Relaxed surfaces of Cs2GePb (P-42c)

Miller indices refer to the conventional cell with roughly a = 14.3 Å, c = 14.4 Å. A slab's termination, or an adsorbate's site, needn't be the most stable one. Unless it was free, the lattice is the bulk crystal's, which may come from another functional.

A (001) slab (32 Cs, 16 Ge and 16 Pb atoms), relaxed in r2SCAN with the first 32 atoms held:
64
Lattice="14.3278 0 0 0 14.3278 0 0 0 32.3661" pbc="T T F"
Cs 9.697 6.202 12.743
Cs 4.631 8.126 12.743
Cs 2.241 4.759 12.994
Cs 12.087 9.569 12.994
Cs 5.023 1.005 13.301
Cs 9.304 13.323 13.301
Ge 0.981 0.858 13.449
Ge 13.347 13.47 13.449
Ge 13.47 0.981 15.228
Ge 0.858 13.347 15.228
Cs 13.323 5.023 15.375
Cs 1.005 9.304 15.375
Cs 9.569 2.241 15.683
Cs 4.759 12.087 15.683
Cs 6.202 4.631 15.933
Cs 8.126 9.697 15.933
Pb 9.71 6.195 16.735
Pb 4.618 8.133 16.735
Pb 2.448 5.967 16.946
Pb 11.88 8.36 16.946
Ge 6.261 0.915 17.02
Cs 2.226 1.885 16.991
Cs 12.102 12.443 16.991
Ge 8.067 13.413 17.02
Ge 8.067 0.915 18.841
Ge 6.261 13.413 18.841
Cs 12.102 1.885 18.871
Pb 11.88 5.967 18.916
Pb 2.448 8.36 18.916
Cs 2.226 12.443 18.871
Pb 4.618 6.195 19.127
Pb 9.71 8.133 19.127
Cs 9.338 0.846 8.408
Cs 4.989 13.481 8.408
Cs 12.241 5.032 8.519
Cs 2.087 9.296 8.519
Cs 4.659 5.886 8.743
Cs 9.668 8.441 8.743
Pb 8.338 4.593 9.461
Pb 5.99 9.734 9.461
Pb 6.171 2.414 9.782
Pb 8.157 11.914 9.782
Ge 0.928 6.257 9.918
Ge 13.4 8.071 9.918
Ge 13.43 6.253 11.727
Ge 0.897 8.075 11.727
Cs 12.621 2.395 11.827
Pb 8.558 2.492 11.76
Pb 5.77 11.836 11.76
Cs 1.707 11.933 11.827
Pb 6.369 4.627 11.88
Pb 7.959 9.701 11.88
Cs 8.25 4.637 19.971
Cs 6.078 9.69 19.971
Cs 4.741 1.963 20.215
Cs 9.587 12.365 20.215
Cs 0.905 4.944 20.338
Cs 13.422 9.384 20.338
Ge 0.86 0.974 20.62
Ge 13.467 13.354 20.62
Ge 13.333 0.891 22.362
Ge 0.994 13.437 22.362
Cs 1.796 1.982 24.016
Cs 12.532 12.346 24.016

A (001) slab (32 Cs, 16 Ge and 16 Pb atoms), relaxed in r2SCAN:
64
Lattice="14.3278 0 0 0 14.3278 0 0 0 28.9718" pbc="T T F"
Cs 13.367 4.851 8.286
Cs 0.961 9.476 8.286
Ge 13.58 0.82 8.359
Ge 0.748 13.508 8.359
Cs 9.582 1.904 8.586
Cs 4.746 12.423 8.586
Cs 6.088 4.749 8.752
Cs 8.24 9.578 8.752
Pb 9.719 6.057 9.569
Pb 4.608 8.271 9.569
Pb 2.406 6.134 9.792
Pb 11.922 8.194 9.792
Cs 2.498 2.076 10.047
Cs 11.829 12.252 10.047
Ge 6.336 0.996 10.12
Ge 7.992 13.332 10.12
Pb 11.851 5.853 11.8
Pb 2.477 8.475 11.8
Ge 8.134 0.847 11.929
Cs 12.059 1.824 11.882
Cs 2.269 12.504 11.882
Ge 6.193 13.481 11.929
Pb 4.616 6.273 11.963
Pb 9.712 8.055 11.963
Cs 8.097 4.61 12.837
Cs 6.231 9.718 12.837
Cs 4.805 2.278 13.312
Cs 1.021 5.078 13.328
Cs 13.306 9.25 13.328
Cs 9.522 12.05 13.312
Ge 0.832 1.001 13.592
Ge 13.496 13.326 13.592
Ge 13.326 0.832 15.38
Ge 1.001 13.496 15.38
Cs 9.25 1.021 15.644
Cs 5.078 13.306 15.644
Cs 12.05 4.805 15.66
Cs 2.278 9.522 15.66
Cs 4.61 6.231 16.135
Cs 9.718 8.097 16.135
Pb 8.055 4.616 17.009
Ge 0.847 6.193 17.043
Ge 13.481 8.134 17.043
Pb 6.273 9.712 17.009
Cs 1.824 2.269 17.09
Cs 12.504 12.059 17.09
Pb 5.853 2.477 17.172
Pb 8.475 11.851 17.172
Cs 12.252 2.498 18.925
Ge 13.332 6.336 18.851
Ge 0.996 7.992 18.851
Cs 2.076 11.829 18.925
Pb 8.194 2.406 19.179
Pb 6.134 11.922 19.179
Pb 6.057 4.608 19.403
Pb 8.271 9.719 19.403
Cs 9.578 6.088 20.22
Cs 4.749 8.24 20.22
Cs 1.904 4.746 20.386
Cs 12.423 9.582 20.386
Ge 0.82 0.748 20.613
Ge 13.508 13.58 20.613
Cs 4.851 0.961 20.686
Cs 9.476 13.367 20.686

A (110) slab (64 Cs, 32 Ge and 32 Pb atoms), relaxed in r2SCAN with the first 82 atoms held:
128
Lattice="14.3709 0 0 0 20.2626 0 0 0 38.4386" pbc="T T F"
Cs 13.334 2.842 12.948
Cs 6.148 17.421 12.948
Pb 9.793 7.642 13.029
Pb 2.608 12.62 13.029
Ge 4.503 5.074 13.43
Ge 11.689 15.189 13.43
Cs 2.652 0.241 14.303
Cs 9.838 20.022 14.303
Cs 8.223 4.262 14.369
Cs 1.037 16 14.369
Pb 11.763 5.95 14.722
Cs 1.595 9.02 14.739
Pb 11.974 9.016 14.725
Pb 4.789 11.247 14.725
Cs 8.78 11.242 14.739
Pb 4.577 14.312 14.722
Cs 1.345 4.95 15.43
Cs 8.53 15.313 15.43
Ge 13.481 0.087 15.91
Ge 6.296 20.176 15.91
Pb 9.582 7.646 16.095
Cs 5.59 7.66 16.1
Pb 2.397 12.617 16.095
Cs 12.776 12.603 16.1
Cs 4.533 2.907 16.97
Cs 11.718 17.356 16.97
Ge 8.075 1.3 17.124
Ge 0.89 18.962 17.124
Ge 0.89 1.3 17.297
Ge 8.075 18.962 17.297
Cs 11.718 2.907 17.451
Cs 4.533 17.356 17.451
Pb 2.397 7.646 18.326
Cs 12.776 7.66 18.321
Cs 5.59 12.603 18.321
Pb 9.582 12.617 18.326
Ge 6.296 0.087 18.511
Ge 13.481 20.176 18.511
Cs 8.53 4.95 18.991
Cs 1.345 15.313 18.991
Pb 4.577 5.95 19.699
Pb 4.789 9.016 19.696
Cs 8.78 9.02 19.682
Cs 1.595 11.242 19.682
Pb 11.974 11.247 19.696
Pb 11.763 14.312 19.699
Cs 9.838 0.241 20.117
Cs 1.037 4.262 20.052
Cs 8.223 16 20.052
Cs 2.652 20.022 20.117
Ge 11.689 5.074 20.991
Ge 4.503 15.189 20.991
Pb 2.608 7.642 21.391
Pb 9.793 12.62 21.391
Cs 6.148 2.842 21.473
Cs 13.334 17.421 21.473
Cs 13.026 1.781 22.16
Cs 5.841 18.482 22.16
Ge 9.868 3.78 22.284
Ge 9.868 6.351 22.268
Ge 2.682 13.911 22.268
Ge 2.682 16.482 22.284
Cs 13.026 8.351 22.392
Cs 5.841 11.912 22.392
Cs 6.148 7.29 23.079
Cs 13.334 12.973 23.079
Pb 2.608 2.489 23.161
Pb 9.793 17.774 23.161
Ge 11.689 5.057 23.562
Ge 4.503 15.205 23.562
Cs 9.838 9.891 24.435
Cs 2.652 10.372 24.435
Cs 1.037 5.869 24.5
Cs 8.223 14.394 24.5
Pb 4.789 1.115 24.856
Cs 8.78 1.111 24.87
Pb 4.577 4.181 24.853
Pb 11.763 16.082 24.853
Pb 11.974 19.147 24.856
Cs 1.595 19.152 24.87
Cs 8.53 5.182 25.561
Cs 1.345 15.081 25.561
Pb 9.976 2.293 7.935
Pb 2.79 17.969 7.935
Cs 6.1 2.445 8.147
Cs 13.285 17.818 8.147
Cs 1.45 5.081 8.931
Cs 8.635 15.182 8.931
Cs 1.68 1.139 9.531
Pb 11.991 3.969 9.467
Pb 4.805 16.294 9.467
Cs 8.866 19.124 9.531
Pb 12.161 0.914 9.581
Pb 4.975 19.349 9.581
Cs 8.541 5.658 9.958
Cs 1.356 14.605 9.958
Ge 4.524 4.911 10.864
Ge 11.71 15.351 10.864
Pb 9.867 2.312 11.11
Pb 2.682 17.951 11.11
Cs 13.27 7.068 11.439
Cs 6.085 13.195 11.439
Cs 5.513 8.334 11.947
Cs 12.698 11.929 11.947
Ge 2.627 6.193 12.103
Ge 9.812 14.07 12.103
Ge 2.74 3.638 12.215
Ge 9.926 16.624 12.215
Cs 5.911 1.702 12.368
Cs 13.096 18.561 12.368
Ge 6.165 9.913 25.802
Ge 13.35 10.349 25.802
Cs 13.075 2.351 26.223
Cs 5.89 17.912 26.223
Pb 2.519 2.488 26.356
Pb 9.705 17.775 26.356
Cs 11.821 7.356 26.988
Cs 4.635 12.907 26.988
Ge 0.746 9.019 27.086
Ge 7.931 11.243 27.086
Ge 7.877 8.627 27.169
Ge 0.692 11.636 27.169
Cs 4.283 7.071 27.485
Cs 11.468 13.192 27.485
Ge 6.124 10.021 28.408
Ge 13.309 10.241 28.408
Cs 9.603 10.01 29.926
Cs 2.417 10.253 29.926

A (210) slab (64 Cs, 32 Ge and 32 Pb atoms), relaxed in r2SCAN with the first 75 atoms held:
128
Lattice="14.3709 0 0 0 32.038 0 0 0 32.2241" pbc="T T F"
Ge 4.503 31.639 12.492
Pb 9.793 2.165 12.924
Cs 6.148 7.756 13.008
Cs 5.59 18.013 13.105
Pb 9.582 18.024 13.114
Cs 8.223 30.573 13.125
Ge 6.296 25.959 13.213
Cs 13.026 6.532 13.325
Ge 11.689 10.026 13.257
Pb 4.789 14.175 13.275
Cs 8.78 14.183 13.263
Cs 11.718 22.949 13.326
Ge 13.481 26.124 13.267
Cs 4.533 22.797 13.783
Pb 11.763 0.024 13.994
Cs 1.595 16.291 13.966
Pb 11.974 16.291 13.98
Ge 0.89 24.424 13.98
Ge 9.868 8.389 14.075
Ge 8.075 24.369 14.144
Cs 1.345 30.889 14.349
Pb 2.608 12.336 14.449
Pb 2.608 6.887 14.498
Cs 1.345 20.372 14.598
Ge 8.075 26.891 14.803
Ge 9.868 10.833 14.872
Cs 1.595 2.932 14.981
Pb 11.974 2.932 14.967
Pb 11.763 19.198 14.953
Ge 0.89 26.837 14.967
Cs 4.533 28.464 15.164
Cs 13.026 12.691 15.622
Cs 11.718 28.312 15.621
Pb 4.789 5.048 15.672
Cs 8.78 5.039 15.684
Ge 11.689 9.197 15.69
Ge 13.481 25.137 15.68
Ge 6.296 25.301 15.734
Cs 5.59 1.21 15.842
Pb 9.582 1.198 15.833
Cs 8.223 20.688 15.821
Cs 6.148 11.467 15.939
Pb 9.793 17.058 16.023
Ge 4.503 19.622 16.455
Pb 4.577 7.957 16.638
Cs 5.841 16.07 16.748
Cs 1.037 9.67 16.837
Cs 2.652 24.483 17.155
Ge 2.682 18.006 17.263
Cs 9.838 24.939 17.307
Pb 2.397 5.915 17.405
Cs 12.776 5.9 17.405
Cs 8.53 8.683 17.626
Cs 13.334 21.587 17.619
Cs 13.334 16.859 17.736
Cs 8.53 29.763 17.728
Pb 2.397 0.493 17.949
Cs 12.776 0.508 17.95
Cs 9.838 13.506 18.047
Ge 2.682 20.44 18.092
Cs 2.652 13.963 18.199
Cs 1.037 28.775 18.517
Cs 5.841 22.376 18.606
Pb 4.577 30.488 18.716
Ge 4.503 18.824 18.899
Pb 9.793 21.388 19.331
Cs 6.148 26.978 19.416
Cs 5.59 5.197 19.513
Pb 9.582 5.209 19.521
Cs 8.223 17.758 19.533
Ge 6.296 13.144 19.62
Pb 4.789 1.36 19.683
Cs 8.78 1.368 19.671
Ge 13.481 13.309 19.675
Ge 11.689 29.248 19.664
Cs 1.98 31.938 7.886
Ge 4.585 31.99 10
Cs 5.907 28.698 10.431
Ge 2.842 30.335 11
Cs 13.372 2.187 11.286
Ge 2.558 0.83 11.351
Pb 2.518 13.372 11.424
Cs 8.592 10.52 11.456
Cs 13.6 29.349 11.463
Cs 13.058 13.355 11.583
Cs 9.888 26.226 11.833
Cs 2.669 26.525 11.834
Cs 5.703 2.933 11.884
Cs 1.193 9.645 12.166
Pb 4.63 11.319 12.26
Cs 13.084 25.696 19.61
Cs 12.114 9.958 19.879
Cs 4.294 10.117 20.048
Ge 9.928 27.461 20.3
Pb 11.97 3.44 20.425
Ge 8.015 11.433 20.423
Pb 11.841 19.313 20.38
Cs 1.461 3.518 20.455
Ge 0.982 11.804 20.484
Cs 1.247 17.98 20.705
Pb 2.556 31.603 20.846
Pb 2.598 25.812 20.931
Ge 8.114 13.934 21.206
Ge 9.751 29.832 21.231
Ge 0.843 14.283 21.291
Pb 12.055 22.223 21.325
Pb 11.874 6.291 21.407
Cs 1.618 22.019 21.417
Cs 4.665 15.484 21.623
Cs 11.641 15.652 21.974
Pb 4.928 24.075 21.994
Cs 8.83 24.221 21.981
Ge 11.656 28.258 22.037
Ge 6.312 12.354 22.11
Ge 13.537 12.525 22.125
Cs 8.469 7.885 22.298
Cs 6.008 30.751 22.305
Cs 12.41 32.025 22.318
Pb 9.779 4.169 22.448
Cs 5.997 20.446 22.384
Pb 9.823 20.416 22.373
Pb 4.667 26.963 22.995
Cs 1.217 28.718 23.025
Cs 10.01 11.989 23.403
Cs 2.51 12.11 23.624
Cs 13.196 25.021 23.767
Cs 8.502 27.784 23.84
Pb 2.704 24.852 23.956

A (210) slab (64 Cs, 32 Ge and 32 Pb atoms), relaxed in r2SCAN with the first 75 atoms held:
128
Lattice="14.3709 0 0 0 32.038 0 0 0 32.2241" pbc="T T F"
Ge 4.503 31.639 12.492
Pb 9.793 2.165 12.924
Cs 6.148 7.756 13.008
Cs 5.59 18.013 13.105
Pb 9.582 18.024 13.114
Cs 8.223 30.573 13.125
Ge 6.296 25.959 13.213
Cs 13.026 6.532 13.325
Ge 11.689 10.026 13.257
Pb 4.789 14.175 13.275
Cs 8.78 14.183 13.263
Cs 11.718 22.949 13.326
Ge 13.481 26.124 13.267
Cs 4.533 22.797 13.783
Pb 11.763 0.024 13.994
Cs 1.595 16.291 13.966
Pb 11.974 16.291 13.98
Ge 0.89 24.424 13.98
Ge 9.868 8.389 14.075
Ge 8.075 24.369 14.144
Cs 1.345 30.889 14.349
Pb 2.608 12.336 14.449
Pb 2.608 6.887 14.498
Cs 1.345 20.372 14.598
Ge 8.075 26.891 14.803
Ge 9.868 10.833 14.872
Cs 1.595 2.932 14.981
Pb 11.974 2.932 14.967
Pb 11.763 19.198 14.953
Ge 0.89 26.837 14.967
Cs 4.533 28.464 15.164
Cs 13.026 12.691 15.622
Cs 11.718 28.312 15.621
Pb 4.789 5.048 15.672
Cs 8.78 5.039 15.684
Ge 11.689 9.197 15.69
Ge 13.481 25.137 15.68
Ge 6.296 25.301 15.734
Cs 5.59 1.21 15.842
Pb 9.582 1.198 15.833
Cs 8.223 20.688 15.821
Cs 6.148 11.467 15.939
Pb 9.793 17.058 16.023
Ge 4.503 19.622 16.455
Pb 4.577 7.957 16.638
Cs 5.841 16.07 16.748
Cs 1.037 9.67 16.837
Cs 2.652 24.483 17.155
Ge 2.682 18.006 17.263
Cs 9.838 24.939 17.307
Pb 2.397 5.915 17.405
Cs 12.776 5.9 17.405
Cs 8.53 8.683 17.626
Cs 13.334 21.587 17.619
Cs 13.334 16.859 17.736
Cs 8.53 29.763 17.728
Pb 2.397 0.493 17.949
Cs 12.776 0.508 17.95
Cs 9.838 13.506 18.047
Ge 2.682 20.44 18.092
Cs 2.652 13.963 18.199
Cs 1.037 28.775 18.517
Cs 5.841 22.376 18.606
Pb 4.577 30.488 18.716
Ge 4.503 18.824 18.899
Pb 9.793 21.388 19.331
Cs 6.148 26.978 19.416
Cs 5.59 5.197 19.513
Pb 9.582 5.209 19.521
Cs 8.223 17.758 19.533
Ge 6.296 13.144 19.62
Pb 4.789 1.36 19.683
Cs 8.78 1.368 19.671
Ge 13.481 13.309 19.675
Ge 11.689 29.248 19.664
Cs 1.923 31.86 7.894
Ge 4.555 31.986 9.995
Cs 5.92 28.714 10.398
Ge 2.839 30.322 11.023
Cs 13.346 2.146 11.246
Ge 2.539 0.817 11.363
Pb 2.517 13.369 11.425
Cs 13.577 29.35 11.435
Cs 8.597 10.514 11.45
Cs 13.056 13.355 11.579
Cs 9.882 26.229 11.81
Cs 2.664 26.53 11.823
Cs 5.701 2.914 11.85
Cs 1.191 9.643 12.16
Pb 4.631 11.32 12.259
Cs 13.082 25.698 19.599
Cs 12.114 9.961 19.876
Cs 4.292 10.118 20.044
Ge 9.93 27.463 20.307
Pb 11.967 3.446 20.445
Ge 8.014 11.433 20.421
Pb 11.843 19.312 20.384
Cs 1.458 3.523 20.455
Ge 0.982 11.804 20.484
Cs 1.25 17.98 20.704
Pb 2.555 31.61 20.849
Pb 2.595 25.818 20.935
Ge 8.113 13.933 21.207
Ge 9.755 29.835 21.235
Ge 0.843 14.284 21.291
Pb 12.052 22.225 21.323
Pb 11.863 6.301 21.412
Cs 1.615 22.023 21.418
Cs 4.665 15.484 21.622
Cs 11.64 15.65 21.974
Pb 4.923 24.082 21.996
Cs 8.827 24.223 21.979
Ge 11.661 28.262 22.04
Ge 6.312 12.353 22.11
Ge 13.538 12.525 22.125
Cs 8.453 7.896 22.294
Cs 6.014 30.757 22.307
Cs 12.416 32.024 22.316
Pb 9.821 20.414 22.372
Cs 5.994 20.45 22.379
Pb 9.762 4.177 22.45
Pb 4.668 26.969 23.002
Cs 1.211 28.726 23.029
Cs 10.013 11.984 23.401
Cs 2.512 12.111 23.623
Cs 13.189 25.032 23.758
Cs 8.51 27.788 23.844
Pb 2.699 24.864 23.96

A (102) slab (64 Cs, 32 Ge and 32 Pb atoms), relaxed in r2SCAN with the first 75 atoms held:
128
Lattice="14.3278 0 0 0 32.0572 0 0 0 32.3974" pbc="T T F"
Pb 9.71 14.787 12.912
Cs 12.102 19.597 12.89
Cs 12.443 3.264 13.042
Cs 9.304 6.875 13.038
Pb 2.448 15.085 12.999
Cs 1.005 11.398 13.091
Cs 9.697 28.73 13.061
Pb 8.36 3.085 13.182
Ge 13.347 6.811 13.236
Ge 13.47 22.949 13.181
Ge 0.915 30.884 13.197
Cs 2.241 27.328 13.484
Cs 8.126 11.297 13.765
Pb 4.618 13.054 13.781
Cs 5.023 5.079 13.939
Ge 0.981 5.276 14.005
Ge 13.413 29.27 14.007
Pb 11.88 12.946 14.072
Ge 0.858 21.196 14.06
Cs 4.759 19.865 14.218
Pb 6.195 1.24 14.343
Pb 6.195 27.673 14.488
Cs 4.759 9.048 14.613
Ge 0.858 7.718 14.771
Pb 11.88 15.968 14.76
Ge 0.981 23.637 14.826
Ge 13.413 31.701 14.825
Cs 5.023 23.834 14.892
Pb 4.618 15.859 15.05
Cs 8.126 17.617 15.066
Cs 2.241 1.585 15.347
Ge 13.347 22.102 15.595
Pb 8.36 25.828 15.65
Ge 0.915 30.086 15.634
Ge 13.47 5.964 15.65
Cs 1.005 17.516 15.74
Cs 9.697 0.184 15.77
Pb 2.448 13.829 15.832
Cs 9.304 22.038 15.793
Cs 12.443 25.65 15.789
Cs 12.102 9.317 15.941
Pb 9.71 14.127 15.919
Ge 8.067 8.462 16.403
Cs 9.569 5.042 16.622
Pb 8.133 28.745 16.626
Cs 4.631 30.521 16.633
Ge 6.261 6.827 17.223
Cs 6.202 13.088 17.337
Pb 5.967 26.711 17.41
Cs 1.885 26.492 17.47
Cs 12.087 29.343 17.503
Cs 13.323 2.417 17.595
Cs 2.226 5.946 17.632
Cs 2.226 10.16 17.622
Cs 13.323 13.689 17.659
Cs 12.087 18.82 17.751
Pb 5.967 21.452 17.844
Cs 1.885 21.67 17.784
Cs 6.202 3.018 17.917
Ge 6.261 9.279 18.031
Cs 9.569 11.064 18.632
Cs 4.631 17.642 18.622
Pb 8.133 19.418 18.628
Ge 8.067 7.643 18.851
Pb 9.71 1.979 19.335
Cs 12.102 6.789 19.313
Pb 2.448 2.277 19.422
Cs 9.697 15.922 19.484
Cs 12.443 22.513 19.465
Cs 9.304 26.125 19.461
Cs 1.005 30.647 19.514
Ge 13.47 10.141 19.604
Ge 0.915 18.077 19.62
Pb 8.36 22.335 19.605
Ge 13.347 26.06 19.659
Cs 5.78 21.6 8.14
Ge 8.394 21.122 10.202
Cs 9.433 17.788 10.279
Ge 6.447 19.542 10.9
Cs 1.629 6.654 10.961
Pb 5.972 2.359 11.376
Cs 13.425 15.092 11.385
Cs 5.919 15.827 11.429
Cs 2.4 22.688 11.433
Cs 12.235 31.499 11.392
Ge 6.442 22.014 11.63
Cs 4.532 30.792 11.991
Pb 8.133 0.274 12.054
Cs 9.732 23.818 12.117
Ge 8.156 20.378 12.62
Cs 7.876 30.653 20.035
Cs 4.921 24.352 20.197
Cs 2.301 14.544 20.287
Ge 13.436 16.452 20.429
Pb 11.804 0.074 20.464
Pb 4.673 0.481 20.45
Cs 4.675 7.138 20.546
Ge 1.006 24.588 20.455
Ge 0.946 8.493 20.564
Pb 6.133 20.516 20.79
Ge 1.023 11.024 21.028
Cs 5.014 11.153 21.04
Pb 6.374 14.723 20.981
Ge 0.851 27.065 21.107
Pb 11.85 3.105 21.209
Ge 13.331 18.903 21.163
Pb 4.463 3.433 21.45
Cs 8.153 4.699 21.469
Cs 1.91 20.906 21.835
Pb 8.546 12.763 21.925
Cs 0.827 4.929 22.086
Ge 13.516 9.511 22.097
Cs 12.52 13.084 22.05
Ge 0.877 17.386 22.079
Ge 13.469 25.276 22.069
Cs 9.566 19.508 22.18
Pb 2.411 1.284 22.347
Cs 12.184 28.533 22.294
Pb 9.655 1.243 22.361
Cs 9.864 9.274 22.435
Pb 8.374 15.544 23.243
Cs 4.754 17.298 23.218
Cs 13.329 0.936 23.905
Cs 6.06 1.033 23.926
Pb 6.218 13.462 23.881
Cs 12.223 16.801 23.905
Cs 2.025 25.497 23.897
Cs 2.022 10.08 24.168
